Relaxed structures: C2/m ZnV2O6(10-1) on Fd-3m Si(110)

2 cells of ZnV2O6(10-1) on 3 of Si(110), with [010] along [1-1-2]; the film is strained by +4.8% and −4.9% in the plane and +0.6% along its normal. The learned potential PET-MAD placed the film on the substrate, for up to three pairs of terminations. DFT then relaxed up to 6 Å on each side of the interface, with the rest of the substrate held and the rest of the film rigid, and the same atoms of each slab alone.

The interface (6 H, 72 O, 72 Si, 24 V and 12 Zn atoms), relaxed in r2SCAN+rVV10:
186
Lattice="3.8403 5.431 0 -7.6806 5.431 0 0 0 56" pbc="T T F"
H 0.008 2.223 7.169
H -5.749 4.58 7.169
H -1.909 4.58 7.169
H 1.932 4.58 7.169
H -3.832 7.654 7.169
H 0.008 7.654 7.169
Si 0.008 1.355 8.386
Si -5.753 5.451 8.385
Si -1.913 5.451 8.385
Si 1.927 5.451 8.385
Si -3.832 6.786 8.386
Si 0.008 6.786 8.386
Si -3.835 2.723 10.285
Si 0.006 2.723 10.285
Si -5.754 4.077 10.284
Si -1.914 4.077 10.284
Si 1.927 4.077 10.284
Si -3.835 8.154 10.285
Si 0.004 1.359 12.198
Si -5.758 5.435 12.199
Si -1.918 5.435 12.199
Si 1.922 5.435 12.199
Si -3.836 6.79 12.198
Si 0.004 6.79 12.198
Si -3.84 2.716 14.112
Si 0 2.716 14.112
Si -5.76 4.073 14.112
Si -1.92 4.073 14.112
Si 1.92 4.073 14.112
Si -3.84 8.146 14.112
Si 0 1.358 16.033
Si -5.76 5.431 16.033
Si -1.92 5.431 16.033
Si 1.92 5.431 16.033
Si -3.84 6.789 16.033
Si 0 6.789 16.033
Si -3.84 2.716 17.953
Si 0 2.716 17.953
Si -5.76 4.073 17.953
Si -1.92 4.073 17.953
Si 1.92 4.073 17.953
Si -3.84 8.146 17.953
Si 0 1.358 19.873
Si -5.76 5.431 19.873
Si -1.92 5.431 19.873
Si 1.92 5.431 19.873
Si -3.84 6.789 19.873
Si 0 6.789 19.873
Si -3.84 2.716 21.793
Si 0 2.716 21.793
Si -5.76 4.073 21.793
Si -1.92 4.073 21.793
Si 1.92 4.073 21.793
Si -3.84 8.146 21.793
Si 0 1.358 23.713
Si -5.76 5.431 23.713
Si -1.92 5.431 23.713
Si 1.92 5.431 23.713
Si -3.84 6.789 23.713
Si 0 6.789 23.713
Si -3.828 2.736 25.603
Si -0.027 2.69 25.643
Si 1.899 4.035 25.627
Si -5.738 4.08 25.621
Si -1.919 4.094 25.647
Si -3.824 8.159 25.649
Si 0.007 1.149 27.445
Si -5.66 5.411 27.542
Si -1.926 5.527 27.53
Si -0.005 6.852 27.531
Si 1.82 5.381 27.554
Si -3.836 6.885 27.621
Si -0.14 2.533 29.259
Si -1.875 4.055 29.332
Si -3.867 2.821 29.42
Si 1.847 3.876 29.376
Si -3.761 8.259 29.549
Si -5.744 4.283 29.57
O -0.479 1.835 30.842
O -1.439 4.567 30.849
O 0.236 7.291 30.764
O 1.502 4.581 30.933
Zn -5.633 5.295 31.842
V 2.566 5.836 31.833
V 0.609 3.086 31.852
O -3.578 5.798 31.9
Zn -3.715 7.879 31.935
O -5.817 7.461 32.149
O -1.67 8.531 32.07
O -3.832 10.318 32.229
V -2.253 4.957 32.43
V -0.336 7.646 32.444
O -2.865 3.357 32.911
O -0.925 6.048 32.956
O -0.18 3.525 33.247
O 1.737 6.285 33.205
O -5.403 5.187 33.913
O -3.522 7.858 33.922
O -2.574 5.187 34.444
O -0.631 7.887 34.472
O 0.259 1.163 34.917
O 2.183 3.894 34.919
V -3.228 3.619 35.091
V -1.302 6.323 35.097
Zn 0.159 3.261 35.23
Zn 2.082 5.991 35.214
V -6.088 5.655 35.332
V -4.179 8.376 35.346
O -1.906 2.696 35.513
O 0.018 5.401 35.523
O -4.862 6.824 35.986
O -2.931 9.529 35.969
O -3.989 4.136 36.466
O -2.069 6.852 36.466
O 0.466 3.098 37.175
O 2.387 5.814 37.175
O -6.402 5.88 37.553
O -4.482 8.596 37.553
O -1.644 4.475 38.055
O 0.276 7.19 38.055
V -5.182 7.048 38.178
V -3.262 9.763 38.178
Zn -3.71 3.983 38.368
Zn -1.79 6.698 38.368
V -0.315 3.62 38.554
V 1.605 6.335 38.554
O -3.854 6.188 38.676
O -1.934 8.904 38.676
O -1.01 2.07 39.18
O 0.91 4.786 39.18
O -5.962 7.568 39.558
O -4.042 10.283 39.558
O -3.426 3.814 40.267
O -1.506 6.53 40.267
O -0.694 3.881 40.645
O 1.226 6.597 40.645
O -5.537 5.191 41.147
O -3.617 7.906 41.147
V -1.395 2.333 41.27
V 0.525 5.048 41.27
Zn -5.683 7.414 41.46
Zn -3.763 10.13 41.46
V -4.208 4.336 41.646
V -2.288 7.051 41.646
O -0.066 1.474 41.768
O 1.854 4.189 41.768
O -2.983 5.502 42.272
O -1.063 8.217 42.272
O -2.174 2.853 42.65
O -0.254 5.568 42.65
O -5.399 7.246 43.36
O -3.479 9.961 43.36
O -4.538 4.571 43.784
O -2.618 7.286 43.784
O 0.24 3.236 44.397
V -3.274 5.712 44.397
O 2.16 5.951 44.397
V -1.354 8.428 44.397
Zn -1.814 2.649 44.603
Zn 0.106 5.365 44.603
V 1.575 2.3 44.789
O -1.967 4.783 44.833
V 3.495 5.015 44.789
O -0.047 7.498 44.833
O -6.754 6.154 45.378
O -4.834 8.869 45.378
O -3.978 6.217 45.81
O -2.058 8.933 45.81
O -1.698 2.571 46.593
O 0.222 5.287 46.593
O 1.329 2.474 46.925
O 3.249 5.19 46.925
V 0.618 0.939 47.604
V 2.538 3.654 47.604
Zn -3.738 6.057 47.74
Zn -1.818 8.773 47.74
O -3.615 3.93 47.926
O -1.695 6.645 47.926
V -2.215 2.941 48.105
O -5.727 5.424 48.149
V -0.295 5.656 48.105
O -3.807 8.139 48.149
O -0.207 1.52 48.849
O -1.093 4.184 48.784
O 1.714 4.235 48.849
O 0.828 6.9 48.784

The strained slab of C2/m ZnV2O6(10-1) alone (72 O, 24 V and 12 Zn atoms), relaxed in r2SCAN+rVV10:
108
Lattice="3.8403 5.431 0 -7.6806 5.431 0 0 0 32" pbc="T T F"
O -1.47 4.416 7.045
O 0.448 7.133 7.043
O -0.588 1.762 7.133
O 1.332 4.478 7.133
O -3.633 5.944 7.746
O -1.714 8.66 7.746
V 0.529 3.009 7.81
V 2.45 5.724 7.81
O -5.749 7.449 8.006
O -3.829 10.164 8.008
Zn -5.63 5.323 8.152
Zn -3.71 8.038 8.152
V -2.295 4.997 8.292
V -0.375 7.713 8.291
O -3.018 3.471 8.97
O -1.097 6.187 8.97
O 0.001 3.384 9.316
O 1.92 6.1 9.316
O -5.363 5.141 10.082
O -3.443 7.856 10.082
O -2.57 5.189 10.512
O -0.651 7.905 10.513
O 0.299 1.147 11.055
V -3.246 3.63 11.119
O 2.219 3.863 11.055
V -1.325 6.346 11.119
Zn 0.152 3.277 11.312
Zn 2.072 5.992 11.312
O -1.91 2.694 11.511
O 0.01 5.409 11.511
V -6.072 5.648 11.494
V -4.152 8.364 11.494
O -4.826 6.804 12.114
O -2.906 9.519 12.114
O -3.956 4.119 12.545
O -2.036 6.834 12.545
O 0.499 3.081 13.254
O 2.42 5.796 13.254
O -6.369 5.863 13.632
O -4.449 8.579 13.632
O -1.611 4.457 14.134
O 0.309 7.173 14.134
V -5.149 7.03 14.257
V -3.229 9.746 14.257
Zn -3.677 3.965 14.447
Zn -1.757 6.681 14.447
V -0.282 3.602 14.633
V 1.638 6.318 14.633
O -3.821 6.171 14.755
O -1.901 8.887 14.755
O -0.977 2.053 15.259
O 0.943 4.768 15.259
O -5.929 7.551 15.637
O -4.009 10.266 15.637
O -3.394 3.797 16.346
O -1.473 6.512 16.346
O -0.661 3.864 16.724
O 1.259 6.579 16.724
O -5.504 5.174 17.226
O -3.584 7.889 17.226
V -1.362 2.316 17.349
V 0.558 5.031 17.349
Zn -5.65 7.397 17.539
Zn -3.73 10.112 17.539
V -4.175 4.319 17.725
V -2.255 7.034 17.725
O -0.033 1.456 17.847
O 1.887 4.172 17.847
O -2.95 5.484 18.351
O -1.03 8.2 18.351
O -2.141 2.836 18.729
O -0.221 5.551 18.729
O -5.366 7.228 19.439
O -3.446 9.944 19.439
O -4.505 4.553 19.863
O -2.585 7.269 19.863
O 0.272 3.219 20.476
V -3.241 5.695 20.476
O 2.193 5.934 20.476
V -1.321 8.41 20.476
Zn -1.781 2.632 20.682
Zn 0.139 5.348 20.682
V 1.608 2.283 20.868
O -1.935 4.766 20.912
V 3.528 4.998 20.868
O -0.014 7.481 20.912
O -6.721 6.136 21.457
O -4.801 8.852 21.457
O -3.945 6.2 21.889
O -2.025 8.916 21.889
O -1.665 2.554 22.672
O 0.255 5.27 22.672
O 1.361 2.457 23.004
O 3.282 5.173 23.004
V 0.651 0.921 23.683
V 2.571 3.637 23.683
Zn -3.705 6.04 23.819
Zn -1.785 8.755 23.819
O -3.582 3.912 24.005
O -1.662 6.628 24.005
V -2.182 2.923 24.184
O -5.694 5.406 24.228
V -0.262 5.639 24.184
O -3.774 8.122 24.228
O -0.174 1.503 24.928
O -1.06 4.167 24.863
O 1.746 4.218 24.928
O 0.861 6.882 24.863
